Relaxed structures from a DFT study of Ru(Me-amd) adsorbed on Ru(10-11)

They can include metastable forms and reference structures, such as a clean host or a free molecule. Learned potentials proposed many of the starting structures, and made any amorphous part.

A slab (C4H9N2Ru57), relaxed in rev-vdW-DF2 with the first 28 atoms held:
72
Lattice="9.7555 0 0 -4.8777 9.4871 0 0 0 25" pbc="T T F"
Ru 3.493 0 6
Ru 8.371 1.355 6
Ru 3.493 2.711 6
Ru -1.385 4.066 6
Ru 3.493 5.421 6
Ru -1.385 6.777 6
Ru 3.493 8.132 6
Ru 0.866 0 6.343
Ru 5.743 1.355 6.343
Ru 0.866 2.711 6.343
Ru 5.744 4.066 6.343
Ru 0.866 5.421 6.343
Ru 5.744 6.777 6.343
Ru 0.866 8.132 6.343
Ru 7.241 0 8.058
Ru 2.363 1.355 8.058
Ru 7.241 2.711 8.058
Ru 2.363 4.066 8.058
Ru -2.515 5.421 8.058
Ru 2.363 6.777 8.058
Ru -2.515 8.132 8.058
Ru 4.614 0 8.401
Ru -0.264 1.355 8.401
Ru 4.614 2.711 8.401
Ru -0.264 4.066 8.401
Ru 4.614 5.421 8.401
Ru -0.264 6.777 8.401
Ru 4.614 8.132 8.401
Ru 1.217 0.008 10.147
Ru 6.107 1.37 10.135
Ru 1.224 2.718 10.149
Ru 1.232 5.429 10.127
Ru 1.216 8.135 10.142
Ru 6.119 4.066 10.178
Ru 6.113 6.778 10.168
Ru 8.344 0.011 10.485
Ru 3.483 1.351 10.463
Ru 8.356 2.712 10.477
Ru 3.493 4.081 10.48
Ru -1.397 5.439 10.469
Ru 3.498 6.774 10.483
Ru -1.412 8.141 10.48
Ru 5.004 0.012 12.135
Ru 0.108 1.365 12.148
Ru 0.176 4.048 12.12
Ru 0.14 6.809 12.12
Ru 5.008 8.146 12.136
Ru 4.972 2.694 12.189
Ru 5.009 5.458 12.249
Ru 7.193 1.357 12.421
Ru 2.336 8.153 12.408
Ru -2.548 9.478 12.42
Ru 2.342 2.565 12.489
Ru 2.324 5.532 12.454
Ru -2.487 6.831 12.501
Ru 7.29 4.038 12.555
Ru 3.517 4.106 13.937
N -2.163 5.462 14.095
N 5.235 5.217 14.316
C 6.532 4.599 14.447
H -0.221 6.165 14.521
C -1.01 5.562 14.998
H 4.023 6.769 15.084
H 5.771 7.119 15.116
H -0.582 4.577 15.245
C 5.012 6.328 15.264
H 7.613 3.062 15.538
H 5.846 2.909 15.556
C 6.676 3.63 15.599
H -1.322 6.072 15.927
H 5.066 5.955 16.302
H 6.642 4.149 16.575

A slab (C4H9N2Ru57), relaxed in rev-vdW-DF2 with the first 28 atoms held:
72
Lattice="9.7555 0 0 -4.8777 9.4871 0 0 0 25" pbc="T T F"
Ru 3.493 0 6
Ru 8.371 1.355 6
Ru 3.493 2.711 6
Ru -1.385 4.066 6
Ru 3.493 5.421 6
Ru -1.385 6.777 6
Ru 3.493 8.132 6
Ru 0.866 0 6.343
Ru 5.743 1.355 6.343
Ru 0.866 2.711 6.343
Ru 5.744 4.066 6.343
Ru 0.866 5.421 6.343
Ru 5.744 6.777 6.343
Ru 0.866 8.132 6.343
Ru 7.241 0 8.058
Ru 2.363 1.355 8.058
Ru 7.241 2.711 8.058
Ru 2.363 4.066 8.058
Ru -2.515 5.421 8.058
Ru 2.363 6.777 8.058
Ru -2.515 8.132 8.058
Ru 4.614 0 8.401
Ru -0.264 1.355 8.401
Ru 4.614 2.711 8.401
Ru -0.264 4.066 8.401
Ru 4.614 5.421 8.401
Ru -0.264 6.777 8.401
Ru 4.614 8.132 8.401
Ru 1.226 2.716 10.144
Ru 1.243 5.438 10.113
Ru 6.088 6.773 10.146
Ru 1.215 8.15 10.144
Ru -3.634 9.482 10.118
Ru 6.103 1.37 10.166
Ru 6.104 4.064 10.163
Ru 3.452 1.376 10.513
Ru -1.389 2.714 10.495
Ru 3.454 4.055 10.515
Ru -1.407 5.439 10.462
Ru 3.469 6.78 10.488
Ru -1.404 8.139 10.487
Ru 3.472 9.483 10.465
Ru 5.021 0.016 12.146
Ru 5.02 5.412 12.147
Ru 0.127 6.79 12.126
Ru 5.008 8.124 12.125
Ru 0.118 1.222 12.17
Ru 5.004 2.717 12.159
Ru 0.117 4.205 12.156
Ru 2.353 5.486 12.428
Ru -2.545 6.769 12.419
Ru 2.333 8.154 12.419
Ru -2.522 9.438 12.431
Ru 7.257 1.339 12.499
Ru 7.261 4.094 12.498
Ru 2.313 2.72 12.596
Ru -0.636 2.722 13.829
H 4.615 2.254 14.251
N 2.614 2.78 14.684
C 4.032 2.77 15.047
H 4.442 3.788 15.16
N 0.416 2.844 15.508
C 1.75 2.916 15.693
H 4.235 2.181 15.958
H 8.227 2.755 16.269
C -0.504 2.925 16.643
C 2.268 3.165 17.092
H -0.497 3.919 17.121
H 3.119 3.857 17.073
H -0.302 2.149 17.399
H 2.613 2.228 17.561
H 1.498 3.596 17.738

A slab (C4H9N2Ru57), relaxed in rev-vdW-DF2 with the first 28 atoms held:
72
Lattice="9.7555 0 0 -4.8777 9.4871 0 0 0 25" pbc="T T F"
Ru 3.493 0 6
Ru 8.371 1.355 6
Ru 3.493 2.711 6
Ru -1.385 4.066 6
Ru 3.493 5.421 6
Ru -1.385 6.777 6
Ru 3.493 8.132 6
Ru 0.866 0 6.343
Ru 5.743 1.355 6.343
Ru 0.866 2.711 6.343
Ru 5.744 4.066 6.343
Ru 0.866 5.421 6.343
Ru 5.744 6.777 6.343
Ru 0.866 8.132 6.343
Ru 7.241 0 8.058
Ru 2.363 1.355 8.058
Ru 7.241 2.711 8.058
Ru 2.363 4.066 8.058
Ru -2.515 5.421 8.058
Ru 2.363 6.777 8.058
Ru -2.515 8.132 8.058
Ru 4.614 0 8.401
Ru -0.264 1.355 8.401
Ru 4.614 2.711 8.401
Ru -0.264 4.066 8.401
Ru 4.614 5.421 8.401
Ru -0.264 6.777 8.401
Ru 4.614 8.132 8.401
Ru 6.099 1.363 10.123
Ru 1.208 2.713 10.143
Ru 6.087 4.078 10.148
Ru 1.238 5.424 10.124
Ru 6.118 6.774 10.148
Ru 1.23 8.135 10.148
Ru 1.237 0.027 10.166
Ru 3.482 1.381 10.468
Ru 8.342 2.718 10.483
Ru 3.493 4.093 10.522
Ru -1.393 5.406 10.453
Ru 3.51 6.779 10.51
Ru -1.407 8.147 10.474
Ru 3.481 9.486 10.487
Ru 0.132 4.078 12.133
Ru 5.013 8.144 12.146
Ru 4.961 0.056 12.195
Ru 0.095 1.392 12.153
Ru 4.981 2.687 12.151
Ru 0.101 6.732 12.181
Ru 5.023 5.472 12.253
Ru 7.199 1.346 12.416
Ru 2.311 2.71 12.421
Ru 7.229 3.994 12.401
Ru 2.318 5.428 12.423
Ru 2.303 8.136 12.441
Ru -2.44 6.651 12.456
Ru 2.349 0.075 12.561
Ru -0.959 8.156 13.945
N 5.971 6.421 13.982
C 5.585 7.82 14.181
N -2.973 8.683 14.41
H 6.7 4.67 14.915
H 3.625 7.334 14.898
H 4.06 9.041 15.141
C 6.271 5.647 15.196
C 4.448 8.014 15.172
H 1.031 0.837 15.468
C 1.865 0.122 15.558
H 2.797 0.705 15.575
H 5.352 5.463 15.777
H -2.751 6.185 15.825
H 4.75 7.783 16.211
H -3.107 9.056 16.508

A slab (C4H9N2Ru57), relaxed in rev-vdW-DF2 with the first 28 atoms held:
72
Lattice="9.7555 0 0 -4.8777 9.4871 0 0 0 25" pbc="T T F"
Ru 3.493 0 6
Ru 8.371 1.355 6
Ru 3.493 2.711 6
Ru -1.385 4.066 6
Ru 3.493 5.421 6
Ru -1.385 6.777 6
Ru 3.493 8.132 6
Ru 0.866 0 6.343
Ru 5.743 1.355 6.343
Ru 0.866 2.711 6.343
Ru 5.744 4.066 6.343
Ru 0.866 5.421 6.343
Ru 5.744 6.777 6.343
Ru 0.866 8.132 6.343
Ru 7.241 0 8.058
Ru 2.363 1.355 8.058
Ru 7.241 2.711 8.058
Ru 2.363 4.066 8.058
Ru -2.515 5.421 8.058
Ru 2.363 6.777 8.058
Ru -2.515 8.132 8.058
Ru 4.614 0 8.401
Ru -0.264 1.355 8.401
Ru 4.614 2.711 8.401
Ru -0.264 4.066 8.401
Ru 4.614 5.421 8.401
Ru -0.264 6.777 8.401
Ru 4.614 8.132 8.401
Ru 6.124 1.35 10.111
Ru 6.112 4.071 10.145
Ru 6.114 6.79 10.122
Ru 1.219 8.134 10.133
Ru 1.225 0.013 10.152
Ru 1.234 2.722 10.158
Ru 1.231 5.434 10.157
Ru 3.484 1.371 10.483
Ru 8.357 2.709 10.478
Ru 3.476 4.078 10.497
Ru -1.4 5.43 10.476
Ru 3.463 6.787 10.499
Ru -1.393 8.151 10.479
Ru 3.472 9.479 10.507
Ru 5.035 0.014 12.129
Ru 0.15 1.367 12.139
Ru 0.127 4.062 12.125
Ru 0.088 6.811 12.137
Ru 5.034 8.124 12.134
Ru 5.017 2.676 12.208
Ru 5.01 5.429 12.198
Ru 2.35 0.009 12.424
Ru 7.222 1.382 12.415
Ru 7.239 4.069 12.439
Ru -2.54 6.782 12.421
Ru 2.409 2.668 12.505
Ru 2.322 5.501 12.533
Ru 2.366 8.13 12.529
Ru 3.86 4.18 13.932
N 2.28 5.583 14.642
N 2.805 7.875 14.575
H 7.963 0.466 14.688
H 0.891 4.011 14.839
C 2.711 6.758 15.257
C 3.29 9.06 15.296
C 1.191 4.913 15.391
H 4.383 9.009 15.442
H 0.316 5.581 15.469
H 2.788 9.179 16.269
H 1.508 4.613 16.404
C 3.085 6.692 16.718
H 4.043 7.202 16.888
H 3.191 5.651 17.042
H 2.332 7.181 17.358

A slab (C4H9N2Ru57), relaxed in rev-vdW-DF2 with the first 28 atoms held:
72
Lattice="9.7555 0 0 -4.8777 9.4871 0 0 0 25" pbc="T T F"
Ru 3.493 0 6
Ru 8.371 1.355 6
Ru 3.493 2.711 6
Ru -1.385 4.066 6
Ru 3.493 5.421 6
Ru -1.385 6.777 6
Ru 3.493 8.132 6
Ru 0.866 0 6.343
Ru 5.743 1.355 6.343
Ru 0.866 2.711 6.343
Ru 5.744 4.066 6.343
Ru 0.866 5.421 6.343
Ru 5.744 6.777 6.343
Ru 0.866 8.132 6.343
Ru 7.241 0 8.058
Ru 2.363 1.355 8.058
Ru 7.241 2.711 8.058
Ru 2.363 4.066 8.058
Ru -2.515 5.421 8.058
Ru 2.363 6.777 8.058
Ru -2.515 8.132 8.058
Ru 4.614 0 8.401
Ru -0.264 1.355 8.401
Ru 4.614 2.711 8.401
Ru -0.264 4.066 8.401
Ru 4.614 5.421 8.401
Ru -0.264 6.777 8.401
Ru 4.614 8.132 8.401
Ru 6.107 1.357 10.142
Ru 1.25 2.736 10.12
Ru 6.113 6.776 10.124
Ru -3.64 9.485 10.149
Ru 6.087 4.068 10.15
Ru 1.215 5.43 10.151
Ru 1.221 8.147 10.166
Ru -1.402 2.735 10.45
Ru 3.465 1.357 10.503
Ru 3.465 4.066 10.507
Ru -1.405 5.434 10.488
Ru 3.471 6.775 10.486
Ru -1.422 8.149 10.499
Ru 3.478 9.478 10.482
Ru 0.076 1.448 12.091
Ru 5.046 2.716 12.136
Ru 0.139 4.06 12.124
Ru 5.01 5.419 12.139
Ru 0.144 9.48 12.137
Ru 0.13 6.792 12.152
Ru 4.989 8.058 12.201
Ru 7.223 4.075 12.424
Ru 2.329 5.434 12.43
Ru -2.536 6.762 12.429
Ru 2.326 0.006 12.537
Ru 7.26 1.368 12.502
Ru 2.372 2.721 12.511
Ru 2.371 8.098 12.502
Ru 9.044 0.084 13.88
H 4.48 0.546 14.349
N 2.502 1.312 14.256
C 3.816 1.197 14.946
C 1.527 1.792 15.133
H 4.332 2.164 15.062
N 0.324 1.253 15.214
H 2.825 3.414 15.732
H -0.939 2.875 15.774
H 3.684 0.716 15.931
H 1.106 3.693 16.044
H 8.181 1.248 16.108
C -0.66 1.862 16.115
C 1.898 2.931 16.053
H 2.019 2.584 17.094
H -0.293 1.909 17.153
